Relaxed surfaces of GeTa5W17Sb (I4mm)

Miller indices refer to the conventional cell with roughly a = 3.2 Å, c = 79.0 Å. A slab's termination, or an adsorbate's site, needn't be the most stable one. Unless it was free, the lattice is the bulk crystal's, which may come from another functional.

A (001) slab (1 Ge, 1 Sb, 5 Ta and 17 W atoms), relaxed in r2SCAN with the first 18 atoms held:
24
Lattice="3.1979 0 0 0 3.1979 0 0 0 51.6829" pbc="T T F"
W 1.599 1.599 12.074
W 0 0 13.661
W 1.599 1.599 15.208
Ta 0 0 16.856
W 1.599 1.599 18.497
W 0 0 20.044
W 1.599 1.599 21.647
W 0 0 23.193
Ta 1.599 1.599 24.837
W 0 0 26.483
W 1.599 1.599 28.04
W 0 0 29.623
W 1.599 1.599 31.203
W 0 0 32.764
Ta 1.599 1.599 34.404
W 0 0 36.049
W 1.599 1.599 37.597
W 0 0 39.187
Ge 0 0 7.548
Ta 1.599 1.599 8.925
W 0 0 10.517
W 1.599 1.599 40.743
Ta 0 0 42.325
Sb 1.599 1.599 44.319

A (110) slab (5 Ge, 5 Sb, 25 Ta and 85 W atoms), relaxed in r2SCAN:
120
Lattice="4.5226 0 0 -2.2613 39.639 0 0 0 23.9451" pbc="T T F"
Sb 2.264 35.399 6.137
Ge -0.003 1.066 6.383
Ta 0.003 34.364 7.236
Ta 2.258 1.867 7.274
Ta -0.002 9.557 7.42
Ta 2.261 17.41 7.412
Ta 2.263 26.786 7.414
W -0.003 3.421 7.495
W 2.259 7.923 7.526
W 2.26 11.191 7.507
W -0.002 12.686 7.546
W 2.261 14.271 7.545
W -0.001 15.764 7.499
W 0.001 19.043 7.496
W 0.001 22.112 7.535
W 0.001 25.174 7.5
W 0.002 28.414 7.526
W 2.264 32.885 7.462
W 2.258 4.863 7.567
W -0.002 6.449 7.565
W 2.262 20.555 7.557
W 2.262 23.659 7.553
W 2.264 29.893 7.557
W 0.003 31.462 7.59
Sb 0.003 36.412 9.273
Ge 2.259 0.352 9.442
Ta 2.264 34.724 9.51
Ta -0.003 1.624 9.558
W 2.258 3.259 9.688
W 2.259 6.39 9.742
W -0.002 7.933 9.722
Ta 2.26 9.541 9.7
W -0.001 11.142 9.706
W 2.26 12.681 9.718
W -0.001 14.265 9.716
W 2.261 15.802 9.699
Ta 0 17.406 9.686
W 2.262 19.006 9.7
W 0 20.55 9.72
W 2.262 22.115 9.724
W 0.001 23.679 9.72
W 2.263 25.223 9.703
Ta 0.002 26.822 9.701
W 2.263 28.431 9.722
W 0.003 33.149 9.674
W -0.003 4.808 9.757
W 0.002 29.982 9.759
W 2.264 31.558 9.758
Ge -0.002 0.191 11.973
Ta 2.259 1.495 11.973
W -0.003 3.165 11.973
W 2.259 4.733 11.973
W -0.002 6.343 11.973
W 2.26 7.904 11.973
Ta -0.001 9.53 11.973
W 2.26 11.144 11.973
W -0.001 12.68 11.973
W 2.261 14.264 11.973
W 0 15.797 11.973
Ta 2.261 17.405 11.973
W 0 19.007 11.973
W 2.261 20.55 11.973
W 0.001 22.116 11.973
W 2.262 23.681 11.973
W 0.001 25.229 11.973
Ta 2.263 26.834 11.973
W 0.001 28.458 11.973
W 2.263 30.024 11.973
W 0.002 31.643 11.973
W 2.264 33.224 11.973
Ta 0.004 34.838 11.973
Sb 2.265 36.489 11.973
W -0.003 4.808 14.188
W 2.259 6.39 14.203
W -0.002 7.933 14.224
Ta 2.26 9.541 14.245
W -0.001 11.142 14.24
W 2.26 12.681 14.228
W -0.001 14.265 14.229
W 2.261 15.802 14.246
W 2.262 19.006 14.245
W 0 20.55 14.225
W 2.262 22.115 14.221
W 0.001 23.679 14.225
W 2.263 25.223 14.242
Ta 0.002 26.822 14.244
W 2.263 28.431 14.223
W 0.002 29.982 14.186
W 2.264 31.558 14.187
W 2.258 3.259 14.257
Ta 0 17.406 14.259
W 0.003 33.149 14.271
Ta -0.003 1.624 14.387
Ta 2.264 34.724 14.435
Ge 2.259 0.352 14.503
Sb 0.003 36.412 14.672
W -0.003 3.421 16.45
W 2.258 4.863 16.378
W -0.002 6.449 16.38
W 2.259 7.923 16.419
W 2.26 11.191 16.438
W -0.002 12.686 16.4
W 2.261 14.271 16.4
W -0.001 15.764 16.446
W 0.001 19.043 16.449
W 2.262 20.555 16.389
W 0.001 22.112 16.41
W 2.262 23.659 16.392
W 0.001 25.174 16.445
W 0.002 28.414 16.419
W 2.264 29.893 16.388
W 0.003 31.462 16.355
Ta -0.002 9.557 16.526
Ta 2.261 17.41 16.533
Ta 2.263 26.786 16.531
W 2.264 32.885 16.483
Ta 2.258 1.867 16.671
Ta 0.003 34.364 16.709
Ge -0.003 1.066 17.562
Sb 2.264 35.399 17.808

A (112) slab (5 Ge, 5 Sb, 25 Ta and 85 W atoms), relaxed in r2SCAN with the first 44 atoms held:
120
Lattice="4.5226 0 0 0 39.7034 0 0 0 26.0254" pbc="T T F"
W 2.261 22 10.97
W 0 23.578 11.06
W 2.261 25.136 11.149
Ta 0 26.773 11.243
W 2.261 28.416 11.336
W 0 29.962 11.425
W 2.261 31.549 11.515
W 0 33.105 11.604
Ta 2.261 34.692 11.694
Sb 0 36.587 11.803
Ta 2.261 1.19 12.048
Ge 0 39.438 11.965
W 0 2.803 12.14
W 2.261 4.352 12.229
W 0 5.936 12.319
W 2.261 7.48 12.407
Ta 0 9.126 12.501
W 2.261 10.764 12.594
W 0 12.308 12.682
W 2.261 13.908 12.774
W 0 15.452 12.862
Ta 2.261 17.094 12.956
W 0 18.737 13.049
W 2.261 20.292 13.138
W 0 21.872 13.228
W 2.261 23.449 13.318
W 0 25.007 13.407
Ta 2.261 26.645 13.5
W 0 28.287 13.594
W 2.261 29.833 13.682
W 0 31.42 13.773
W 2.261 32.976 13.862
Ta 0 34.563 13.952
Sb 2.261 36.458 14.06
Ge 2.261 39.309 14.223
Ta 0 1.061 14.306
W 2.261 2.674 14.398
W 0 4.223 14.486
W 2.261 5.807 14.577
W 0 7.351 14.665
Ta 2.261 8.997 14.759
W 0 10.635 14.852
W 2.261 12.179 14.94
W 0 13.78 15.031
Ge 0 1.037 6.429
Ta 2.261 1.768 7.383
W 0 3.308 7.696
W 2.261 4.744 7.834
W 0 6.336 7.923
W 2.261 7.812 7.979
Ta 0 9.46 7.972
W 2.261 11.1 8.157
W 0 12.597 8.284
W 2.261 14.196 8.378
W 0 15.701 8.425
Ta 2.261 17.375 8.439
Sb 2.261 35.854 8.542
W 0 19.026 8.608
W 2.261 20.549 8.746
W 0 22.126 8.808
W 2.261 23.694 8.917
W 0 25.233 8.963
Ta 2.261 26.875 8.975
W 0 28.535 9.16
W 2.261 30.036 9.255
W 0 31.644 9.382
W 2.261 33.116 9.397
Ge 2.261 0.15 9.473
Ta 0 34.686 9.492
Ta 0 1.368 9.663
W 2.261 3.017 9.87
W 0 4.56 10.019
W 2.261 6.141 10.092
W 0 7.683 10.167
Ta 2.261 9.301 10.241
W 0 10.91 10.342
W 2.261 12.46 10.442
W 0 14.057 10.533
W 2.261 15.609 10.61
Ta 0 17.237 10.689
W 2.261 18.86 10.794
W 0 20.419 10.893
W 2.261 15.333 15.121
Ta 0 16.96 15.223
W 2.261 18.585 15.301
W 0 20.145 15.374
W 2.261 21.724 15.463
W 0 23.3 15.555
W 2.261 24.854 15.661
Ta 0 26.461 15.758
W 2.261 28.076 15.836
W 0 29.628 15.898
W 2.261 31.199 15.984
W 0 32.79 16.15
Ta 2.261 34.368 16.373
Ta 2.261 1.015 16.534
W 0 2.634 16.585
W 2.261 4.112 16.636
W 0 5.727 16.738
Sb 0 36.017 16.745
W 2.261 7.221 16.841
Ta 0 8.874 17.022
W 2.261 10.54 17.034
W 0 12.053 17.091
W 2.261 13.66 17.18
Ge 0 0.06 17.257
W 0 15.164 17.301
Ta 2.261 16.832 17.474
W 0 18.493 17.491
W 2.261 20.019 17.521
W 0 21.588 17.636
W 2.261 23.147 17.707
W 0 24.668 17.85
Ta 2.261 26.285 18.032
W 0 27.926 18.023
W 2.261 29.406 18.087
W 0 30.979 18.146
W 2.261 32.4 18.34
Ta 0 33.857 18.651
Sb 2.261 34.814 19.822

A (116) slab (5 Ge, 5 Sb, 25 Ta and 85 W atoms), relaxed in r2SCAN with the first 72 atoms held:
120
Lattice="4.5226 0 0 0 40.2153 0 0 0 30.0204" pbc="T T F"
W 0 24.943 11.72
W 2.261 12.024 11.803
Ge 0 39.445 11.908
Ta 2.261 26.56 11.997
W 0 13.604 12.074
Ta 2.261 0.666 12.154
W 2.261 15.129 12.335
W 0 28.182 12.274
W 0 2.258 12.426
W 2.261 29.708 12.536
Ta 0 16.749 12.612
W 2.261 3.788 12.688
W 0 31.275 12.804
W 2.261 18.371 12.89
W 0 5.351 12.955
W 2.261 32.81 13.067
W 2.261 6.876 13.216
W 0 19.906 13.152
Ta 0 34.377 13.335
W 2.261 21.466 13.419
Ta 0 8.501 13.495
W 0 23.024 13.686
Sb 2.261 36.248 13.655
W 2.261 10.118 13.771
W 2.261 24.562 13.949
W 0 11.643 14.032
Ge 2.261 39.063 14.137
Ta 0 26.178 14.226
W 2.261 13.223 14.303
Ta 0 0.284 14.382
W 2.261 27.8 14.503
W 0 14.747 14.563
W 2.261 1.877 14.655
Ta 2.261 16.368 14.841
W 0 29.326 14.764
W 0 3.406 14.917
W 2.261 30.893 15.033
W 0 17.99 15.118
W 2.261 4.97 15.184
W 0 32.429 15.295
W 0 6.495 15.445
W 2.261 19.525 15.381
W 0 21.085 15.648
Ta 2.261 33.996 15.564
Ta 2.261 8.12 15.723
W 2.261 22.642 15.915
Sb 0 35.867 15.884
W 0 9.737 16
W 0 24.18 16.178
W 2.261 11.261 16.261
Ge 0 38.682 16.366
W 0 12.841 16.531
Ta 2.261 25.797 16.455
Ta 2.261 40.118 16.611
W 0 27.419 16.732
W 2.261 14.366 16.792
W 0 1.496 16.884
W 2.261 28.945 16.993
W 2.261 3.025 17.146
Ta 0 15.986 17.07
W 2.261 17.608 17.347
W 0 30.512 17.261
W 0 4.588 17.413
W 2.261 32.048 17.524
W 0 19.143 17.61
W 2.261 6.113 17.674
Ta 0 33.614 17.792
W 2.261 20.703 17.877
Ta 0 7.738 17.952
W 0 22.261 18.143
Sb 2.261 35.485 18.113
W 2.261 9.355 18.229
Ge 0 1.168 6.54
Ta 2.261 1.789 7.561
W 0 3.272 8.06
W 2.261 4.686 8.365
W 0 6.25 8.636
W 2.261 7.712 8.848
Ta 0 9.342 9.026
W 2.261 10.943 9.388
Ge 2.261 40.184 9.469
W 0 12.416 9.68
Ta 0 1.144 9.781
W 2.261 13.994 9.952
W 2.261 2.742 10.189
W 0 15.485 10.18
Ta 2.261 17.146 10.393
W 0 4.249 10.517
W 0 18.771 10.738
W 2.261 5.808 10.767
W 0 7.33 11.013
W 2.261 20.281 11.046
Ta 2.261 8.924 11.266
W 0 21.851 11.281
W 0 10.51 11.543
W 2.261 23.397 11.568
W 0 10.88 18.389
W 2.261 23.784 18.408
W 2.261 12.465 18.652
Ta 0 25.365 18.679
W 0 13.958 18.936
W 2.261 26.958 18.936
W 0 28.491 19.171
Ta 2.261 15.603 19.292
W 2.261 30.039 19.437
W 0 17.25 19.505
W 2.261 18.766 19.722
W 0 31.599 19.778
W 0 20.313 20.017
Ta 2.261 33.112 20.197
W 2.261 21.856 20.259
W 0 23.35 20.565
Sb 0 34.705 20.684
Ta 2.261 24.934 20.922
W 0 26.565 21.092
W 2.261 28.024 21.318
W 0 29.577 21.561
W 2.261 30.965 21.917
Ta 0 32.373 22.394
Sb 2.261 33.21 23.649

A (114) slab (5 Ge, 5 Sb, 25 Ta and 85 W atoms), relaxed in r2SCAN with the first 52 atoms held:
120
Lattice="4.5226 0 0 2.2613 39.8961 0 0 0 28.0565" pbc="T T F"
Sb 2.261 36.538 11.62
Ta 4.523 17.011 11.668
W 2.261 18.646 11.854
Ge 2.261 39.376 11.943
W 4.523 20.193 12.031
Ta 2.261 0.928 12.109
W 2.261 21.766 12.21
W 4.523 2.533 12.292
W 4.523 23.336 12.389
W 2.261 4.074 12.468
W 4.523 5.65 12.647
W 2.261 24.886 12.566
W 2.261 7.188 12.823
Ta 4.523 26.516 12.752
W 2.261 28.151 12.939
Ta 4.523 8.826 13.01
W 4.523 29.689 13.114
W 2.261 10.455 13.196
W 2.261 31.268 13.294
W 4.523 11.992 13.371
W 4.523 32.817 13.471
W 2.261 13.585 13.553
W 4.523 15.122 13.728
Ta 2.261 34.396 13.651
Ta 2.261 16.755 13.914
Sb 4.523 36.282 13.866
W 4.523 18.39 14.101
Ge 4.523 39.119 14.19
W 2.261 19.937 14.277
Ta 4.523 0.671 14.355
W 2.261 2.277 14.538
W 4.523 21.51 14.457
W 2.261 23.08 14.636
W 4.523 3.818 14.714
W 4.523 24.63 14.813
W 2.261 5.394 14.894
Ta 2.261 26.259 14.999
W 4.523 6.931 15.07
W 4.523 27.894 15.185
Ta 2.261 8.569 15.256
W 4.523 10.199 15.442
W 2.261 29.433 15.361
W 4.523 31.012 15.541
W 2.261 11.736 15.618
W 2.261 32.56 15.718
W 4.523 13.329 15.799
Ta 4.523 34.139 15.898
W 2.261 14.865 15.975
Sb 2.261 36.026 16.113
Ta 4.523 16.499 16.161
W 2.261 18.134 16.348
Ge 2.261 38.863 16.437
Ge 4.522 1.106 6.482
Ta 2.261 1.776 7.477
W 4.522 3.291 7.886
W 2.261 4.721 8.101
W 4.523 6.3 8.284
W 2.261 7.774 8.417
Ta 4.523 9.418 8.508
W 2.261 11.043 8.784
W 4.523 12.529 8.995
W 2.261 14.12 9.18
W 4.522 15.62 9.314
Ta 2.261 17.29 9.425
Ge 2.262 0.052 9.479
Ta 4.523 1.25 9.737
W 4.523 18.925 9.683
W 2.261 20.444 9.903
W 2.262 2.881 10.038
W 4.523 22.017 10.053
W 4.523 4.412 10.273
W 2.261 23.578 10.259
W 2.261 5.985 10.437
W 4.523 25.11 10.391
Ta 2.261 26.762 10.505
W 4.523 7.52 10.598
Ta 2.261 9.129 10.763
W 4.521 28.41 10.777
W 4.523 10.729 10.955
W 2.261 29.915 10.966
W 2.261 12.27 11.142
W 4.523 31.524 11.17
W 4.522 13.857 11.324
W 2.262 32.998 11.29
W 2.261 15.402 11.49
Ta 4.524 34.581 11.48
W 4.522 19.672 16.504
Ta 2.261 0.489 16.611
W 4.523 2.067 16.709
W 2.261 21.242 16.682
W 2.262 3.553 16.859
W 4.522 22.808 16.862
W 4.522 5.157 17.037
W 2.261 24.353 17.055
W 2.262 6.664 17.233
Ta 4.523 25.951 17.243
W 2.261 27.559 17.41
Ta 4.523 8.3 17.5
W 2.261 9.979 17.612
W 4.523 29.104 17.562
W 2.261 30.666 17.736
W 4.522 11.486 17.756
W 2.261 13.087 17.938
W 4.522 32.25 17.99
W 4.523 14.587 18.14
Ta 2.261 33.807 18.289
Ta 2.261 16.243 18.404
W 4.523 17.896 18.519
W 2.262 19.423 18.645
W 4.522 20.983 18.846
Sb 4.522 35.408 18.772
W 2.261 22.535 19.003
W 4.522 24.043 19.23
Ta 2.261 25.648 19.504
W 4.523 27.289 19.586
W 2.262 28.762 19.73
W 4.523 30.33 19.883
W 2.261 31.738 20.152
Ta 4.523 33.166 20.569
Sb 2.262 34.018 21.819

A (114) slab (5 Ge, 5 Sb, 25 Ta and 85 W atoms), relaxed in r2SCAN with the first 44 atoms held:
120
Lattice="4.5226 0 0 2.2613 39.8961 0 0 0 25.947" pbc="T T F"
W 2.261 10.455 11.038
W 4.523 29.689 10.957
W 2.261 31.268 11.137
W 4.523 11.992 11.213
W 4.523 32.817 11.313
W 2.261 13.585 11.395
Ta 2.261 34.396 11.494
W 4.523 15.122 11.571
Sb 4.523 36.282 11.709
Ta 2.261 16.755 11.757
W 4.523 18.39 11.943
Ge 4.523 39.119 12.033
W 2.261 19.937 12.12
Ta 4.523 0.671 12.198
W 4.523 21.51 12.299
W 2.261 2.277 12.381
W 2.261 23.08 12.478
W 4.523 3.818 12.557
W 2.261 5.394 12.737
W 4.523 24.63 12.655
Ta 2.261 26.259 12.841
W 4.523 6.931 12.912
W 4.523 27.894 13.028
Ta 2.261 8.569 13.099
W 2.261 29.433 13.203
W 4.523 10.199 13.285
W 4.523 31.012 13.384
W 2.261 11.736 13.46
W 4.523 13.329 13.642
W 2.261 32.56 13.56
Ta 4.523 34.139 13.74
W 2.261 14.865 13.817
Ta 4.523 16.499 14.004
Sb 2.261 36.026 13.956
W 2.261 18.134 14.19
Ge 2.261 38.863 14.279
Ta 2.261 0.415 14.444
W 4.523 19.681 14.367
W 2.261 21.253 14.546
W 4.523 2.02 14.628
W 4.523 22.823 14.725
W 2.261 3.562 14.803
W 2.261 24.374 14.902
W 4.523 5.138 14.983
Ge 2.261 0.827 6.572
Ta 4.522 1.495 7.57
W 4.523 19.117 7.656
W 2.261 20.54 7.816
W 2.261 3.015 7.974
W 4.522 22.091 7.959
W 2.261 23.616 8.109
W 4.523 4.446 8.192
W 4.523 25.142 8.239
Ta 2.261 26.762 8.323
W 2.261 6.025 8.369
Sb 2.261 35.734 8.412
W 4.523 7.496 8.505
Ta 2.261 9.13 8.584
W 4.523 28.401 8.612
W 2.261 29.89 8.792
W 4.522 10.75 8.862
W 4.522 31.485 9.012
W 2.261 12.233 9.071
W 2.261 32.953 9.112
W 4.522 13.832 9.264
Ta 4.522 34.514 9.297
W 2.262 15.329 9.387
Ta 4.522 16.987 9.501
W 2.261 18.606 9.643
Ge 2.262 39.669 9.573
Ta 2.262 0.977 9.827
W 4.523 20.198 9.905
W 4.522 2.612 10.127
W 2.261 21.773 10.08
W 4.523 23.36 10.26
W 2.262 4.143 10.362
W 2.261 24.909 10.416
W 4.522 5.717 10.524
Ta 4.523 26.522 10.59
W 2.261 7.252 10.686
Ta 4.522 8.86 10.849
W 2.261 28.137 10.777
Ta 4.522 25.96 15.087
W 2.261 6.691 15.159
Ta 4.522 8.304 15.349
W 2.261 27.567 15.256
W 4.523 29.11 15.404
W 2.261 9.921 15.522
W 2.261 30.676 15.578
W 4.522 11.462 15.683
W 4.523 32.254 15.833
W 2.261 13.066 15.868
W 4.522 14.614 16.048
Ta 2.261 33.821 16.146
Ta 2.261 16.3 16.353
W 4.522 17.91 16.419
W 2.261 19.434 16.514
Sb 4.523 35.455 16.607
Ta 4.524 0.245 16.665
W 4.523 20.993 16.688
W 2.262 1.858 16.808
W 4.523 3.329 16.946
W 2.261 22.556 16.857
W 2.261 4.931 17.137
W 4.523 24.07 17.078
W 4.523 6.409 17.328
Ge 4.523 39.144 17.336
Ta 2.261 25.671 17.357
W 4.522 27.306 17.431
Ta 2.262 8.04 17.61
W 2.261 28.774 17.58
W 4.522 9.685 17.697
W 4.522 30.339 17.722
W 2.261 11.179 17.83
W 4.523 12.764 17.98
W 2.261 31.746 17.998
W 2.261 14.22 18.188
Ta 4.522 15.82 18.326
Ta 4.522 33.187 18.387
Sb 2.261 34.084 19.603

A (109) slab (4 Ge, 4 Sb, 20 Ta and 68 W atoms), relaxed in r2SCAN with the first 35 atoms held:
96
Lattice="3.1979 0 0 -1.599 42.1704 0 0 0 26.795" pbc="T T F"
W 0 0.699 11.301
W 1.599 5.648 11.396
W 0 10.739 11.544
Ta 1.599 15.791 11.676
W 0 20.835 11.807
Ta 1.599 25.874 11.935
W 0 30.916 12.064
Sb 1.599 36.205 12.283
Ta 0 40.805 12.252
W 0 3.648 12.371
W 1.599 8.74 12.519
W 0 13.7 12.618
W 1.599 18.801 12.769
W 0 23.787 12.878
W 1.599 28.876 13.025
Ta 0 33.875 13.138
W 1.599 1.611 13.333
Ge 1.599 38.889 13.258
Ta 0 6.652 13.462
W 1.599 11.7 13.594
W 0 16.792 13.741
W 1.599 21.774 13.849
W 0 26.875 13.999
W 1.599 31.835 14.099
W 1.599 41.778 14.307
W 1.599 4.557 14.402
W 0 9.648 14.55
Ta 1.599 14.699 14.682
W 0 19.743 14.812
Ta 1.599 24.783 14.941
W 0 29.825 15.07
Sb 1.599 35.113 15.289
Ta 0 39.713 15.258
W 0 2.557 15.377
W 1.599 7.648 15.525
Ta 0.001 8.777 7.604
W 1.599 13.762 7.816
W 0 18.984 7.929
W 1.599 23.813 8.073
Sb 1.598 36.611 8.133
W 0 29.03 8.178
W 1.599 33.816 8.293
W 0 1.959 8.475
W 1.599 6.786 8.451
W 0 11.874 8.578
Ta 1.599 16.945 8.629
W 0 21.932 8.838
Ta 1.6 26.986 8.888
W 0 31.919 9.098
Ta 0 42.152 9.1
W 0 4.806 9.381
W 1.599 9.821 9.49
W 0 14.821 9.593
W 1.599 19.881 9.78
W 0 24.891 9.849
W 1.599 29.916 10.032
Ta 0 34.959 10.017
Ge 1.599 40.282 10.101
W 1.599 2.754 10.356
Ta 0 7.745 10.475
W 1.599 12.776 10.619
W 0 17.869 10.745
W 1.599 22.852 10.882
W 0 27.94 11.011
W 1.599 32.888 11.111
W 0 12.621 15.612
W 1.599 17.72 15.736
W 0 22.699 15.873
W 1.599 27.784 15.979
Ta 0 32.812 16.211
W 1.599 0.573 16.302
Ta 0 5.564 16.507
W 1.599 10.623 16.586
Ge 1.599 37.982 16.595
W 0 15.68 16.767
W 1.599 20.686 16.837
W 0 25.728 17.022
W 1.599 30.718 17.107
W 1.599 40.795 17.276
W 1.599 3.422 17.405
W 0 8.542 17.537
Ta 1.599 13.565 17.729
W 0 18.638 17.779
Ta 1.599 23.612 17.995
W 0 28.664 18.039
W 0 1.517 18.317
W 1.599 6.702 18.347
W 0 11.526 18.428
W 1.599 16.754 18.541
Sb 1.599 33.462 18.623
Ta 0 39.037 18.61
W 0 21.576 18.695
W 1.599 26.722 18.797
Ge 1.599 36.846 18.982
W 0 41.717 19.129
Ta 0 31.071 19.206

A (109) slab (4 Ge, 4 Sb, 20 Ta and 68 W atoms), relaxed in r2SCAN with the first 35 atoms held:
96
Lattice="3.1979 0 0 -1.599 42.1704 0 0 0 26.7922" pbc="T T F"
W 1.599 0.192 11.265
W 0 5.283 11.412
Ta 1.599 10.334 11.545
W 0 15.378 11.675
Ta 1.599 20.417 11.803
W 0 25.459 11.933
Ta 0 35.348 12.121
Sb 1.599 30.748 12.152
W 1.599 40.362 12.24
W 1.599 3.283 12.387
W 0 8.243 12.487
W 1.599 13.345 12.638
W 0 18.33 12.747
W 1.599 23.42 12.893
Ta 0 28.418 13.007
Ge 1.599 33.433 13.126
W 0 38.325 13.201
Ta 0 1.196 13.33
W 1.599 6.244 13.462
W 0 11.335 13.609
W 1.599 16.318 13.717
W 0 21.418 13.868
W 1.599 26.378 13.967
W 1.599 36.321 14.175
W 0 41.271 14.271
W 0 4.192 14.418
Ta 1.599 9.243 14.551
W 0 14.287 14.681
Ta 1.599 19.326 14.809
W 0 24.368 14.939
Ta 0 34.257 15.127
Sb 1.599 29.657 15.158
W 1.599 39.271 15.246
W 1.599 2.192 15.393
W 0 7.152 15.493
W 1.599 8.33 7.712
W 0 13.537 7.794
W 1.599 18.359 7.942
W 0 23.576 8.046
Sb 1.598 31.158 8
W 1.599 28.362 8.162
W 1.599 38.643 8.324
W 1.599 1.195 8.444
W 0 6.411 8.506
Ta 1.599 11.503 8.482
W 0 16.481 8.707
Ta 1.599 21.531 8.758
W 0 26.465 8.967
Ta 0 36.681 8.961
W 1.599 41.52 9.243
W 1.599 4.438 9.388
W 0 9.359 9.469
W 1.599 14.427 9.651
W 0 19.437 9.719
W 1.599 24.461 9.9
Ta 0 29.505 9.884
Ge 1.599 34.822 9.98
W 0 39.463 10.216
Ta 0 2.309 10.288
W 1.599 7.329 10.505
W 0 12.412 10.607
W 1.599 17.397 10.751
W 0 22.484 10.879
W 1.599 27.433 10.979
W 1.599 37.436 11.148
W 1.599 12.26 15.604
W 0 17.242 15.741
W 1.599 22.328 15.846
Ta 0 27.353 16.08
W 0 37.301 16.186
Ta 0 0.118 16.313
W 1.599 5.147 16.463
Ge 1.599 32.533 16.473
W 0 10.212 16.639
W 1.599 15.227 16.706
W 0 20.271 16.89
W 1.599 25.262 16.976
W 1.599 35.347 17.153
W 0 40.226 17.31
W -0.001 3.066 17.402
Ta 1.599 8.09 17.602
W 0 13.175 17.645
Ta 1.599 18.153 17.864
W 0 23.207 17.906
W 1.599 38.227 18.226
W 1.599 1.098 18.34
W 0 6.036 18.299
W 1.599 11.294 18.409
Sb 1.599 28.003 18.495
Ta 0 33.605 18.489
W 0 16.118 18.563
W 1.599 21.265 18.665
Ge 1.599 31.415 18.857
W 0 36.287 19.029
Ta 0 25.612 19.077
Ta 1.599 41.291 19.197
